Relaxed point defects in KCB3N2 (Cmcm)

Each is one defect in a periodic cell, named by the atoms that it adds and removes. Nearby atoms may have rearranged, and its site needn't be the most stable one. Unless it was free, the lattice is the bulk crystal's, which may come from another functional.

One N vacancy (B48C16K16N31, net moment 0.8 μB), relaxed in r2SCAN:
111
Lattice="-7.745 8.9398 0 7.745 8.9398 0 7.745 0 -10.5443" pbc="T T T"
K 7.744 13.41 -10.541
B 6.481 0.909 -7.908
N 5.209 1.652 -7.908
B 5.238 3.129 -7.908
B 7.795 3.151 -7.908
C 3.922 3.876 -7.908
N 6.528 3.891 -7.908
B 1.354 5.364 -7.908
B 3.914 5.382 -7.908
B 6.467 5.367 -7.908
B 9.12 5.36 -7.908
N 2.628 6.118 -7.908
N 5.201 6.12 -7.908
C 7.801 6.071 -7.908
N 10.376 6.104 -7.908
B 0.043 7.618 -7.908
B 2.601 7.599 -7.908
B 5.224 7.603 -7.908
B 7.796 7.599 -7.908
B 10.345 7.597 -7.908
N 6.505 8.341 -7.908
N 9.072 8.344 -7.908
C 11.659 8.345 -7.908
N -1.237 8.368 -7.908
N 1.33 8.353 -7.908
C 3.908 8.356 -7.908
B 1.359 9.825 -7.908
B 6.468 9.831 -7.908
B 9.097 9.832 -7.908
B 3.903 9.866 -7.908
B 11.66 9.851 -7.908
C 0.069 10.603 -7.908
N 2.603 10.612 -7.908
N 5.189 10.592 -7.908
C 7.78 10.579 -7.908
N 10.372 10.586 -7.908
B 2.556 12.09 -7.908
B 5.201 12.071 -7.908
B 7.775 12.086 -7.908
B 10.346 12.069 -7.908
C 3.868 12.832 -7.908
N 6.48 12.824 -7.908
N 9.069 12.821 -7.908
B 3.926 14.334 -7.908
B 6.471 14.307 -7.908
N 5.203 15.065 -7.908
C 7.785 15.053 -7.908
B 5.233 16.549 -7.908
K 3.87 2.221 -5.26
K 3.864 6.718 -5.262
K 0.008 8.951 -5.26
K 7.729 8.956 -5.259
K 3.789 11.211 -5.267
K 7.744 13.41 -5.275
K 3.832 15.597 -5.264
K 7.669 4.496 -5.23
C -0.026 2.814 -2.661
N 2.561 2.807 -2.65
B 1.288 3.561 -2.655
N -1.312 5.042 -2.662
N 1.261 5.042 -2.658
B -0.025 5.779 -2.657
B 6.406 12.5 -2.659
B 2.533 1.326 -2.642
B 3.847 3.544 -2.641
C 3.847 5.049 -2.646
B -2.584 5.796 -2.644
B 2.533 5.795 -2.649
B 5.161 5.796 -2.628
N -2.611 7.277 -2.644
C -0.025 7.284 -2.642
N 2.561 7.277 -2.637
N 5.134 7.277 -2.628
C 7.72 7.284 -2.63
B -3.898 8.014 -2.64
B -1.339 8.031 -2.641
B 1.289 8.031 -2.637
B 3.847 8.014 -2.632
B 6.406 8.031 -2.631
C -3.898 9.519 -2.634
N -1.312 9.512 -2.633
N 1.261 9.512 -2.631
C 3.847 9.519 -2.638
N 6.433 9.512 -2.639
N 9.006 9.512 -2.641
B -0.026 10.249 -2.627
B 7.719 10.249 -2.645
B -2.584 10.266 -2.627
B 2.533 10.266 -2.63
B 5.161 10.266 -2.645
N -2.612 11.747 -2.625
N 2.561 11.747 -2.622
N 5.133 11.747 -2.647
C -0.026 11.754 -2.611
B -1.339 12.5 -2.613
B 1.288 12.501 -2.617
B 3.847 12.484 -2.631
N -1.312 13.982 -2.61
N 1.261 13.982 -2.614
C 3.847 13.989 -2.627
B -0.025 14.719 -2.615
B 2.533 14.735 -2.624
N 2.561 16.217 -2.635
B 1.289 16.97 -2.635
K 0.008 0.011 -0.012
K -0.076 4.496 -0.042
K -3.881 6.718 -0.01
K 3.832 6.658 -0.008
K -0.016 8.956 -0.013
K -3.956 11.211 -0.005
K 3.87 11.161 -0.012
